Relaxed surfaces of ScNbO4 (P21/c)

Miller indices refer to the conventional cell with roughly a = 5.7 Å, b = 4.8 Å, c = 5.7 Å, beta = 113.3°. A slab's termination, or an adsorbate's site, needn't be the most stable one. Unless it was free, the lattice is the bulk crystal's, which may come from another functional.

A (11-1) slab (8 Nb, 32 O and 8 Sc atoms), relaxed in r2SCAN:
48
Lattice="6.2765 0 0 3.1261 6.7433 0 0 0 27.7074" pbc="T T F"
O 4.652 6.667 7.304
O 4.86 0.097 7.423
Nb 3.24 6.742 8.426
Sc 3.167 0.019 8.53
O 3.067 2.177 8.577
O 6.448 4.613 8.577
O 6.412 2.084 8.653
O 3.052 4.699 8.701
Sc 4.748 3.416 8.945
Nb 1.593 3.364 9.012
O 4.666 6.722 9.947
O 4.757 0.075 10.045
O 1.547 3.327 10.853
O 4.801 3.447 10.905
Nb 4.735 0.053 11.888
Sc 1.584 0.021 11.955
O 3.252 1.306 12.118
O 6.205 1.392 12.145
O 6.389 5.397 12.085
O 3.029 5.501 12.159
Sc 3.156 3.407 12.266
Nb 6.232 3.421 12.374
O 7.745 3.371 13.498
O 4.798 3.444 13.555
O 1.682 0.06 14.21
O 7.755 6.73 14.152
Nb 3.195 0.009 15.334
Sc 6.271 0.024 15.441
O 3.247 4.674 15.548
O 3.222 2.038 15.563
O 6.175 2.125 15.589
O 6.164 4.777 15.623
Nb 4.692 3.378 15.819
Sc 7.843 3.41 15.753
O 7.752 6.727 16.802
O 1.603 0.104 16.854
O 4.67 3.355 17.663
O 1.61 3.452 17.761
Nb 1.557 0.067 18.695
Sc 4.679 0.015 18.762
O 3.225 5.475 19.006
O 3.015 1.347 19.054
O 6.359 1.254 19.131
O 6.105 5.561 19.131
Sc 6.26 3.412 19.178
Nb 3.037 3.432 19.281
O 4.567 3.334 20.284
O 7.9 3.507 20.403
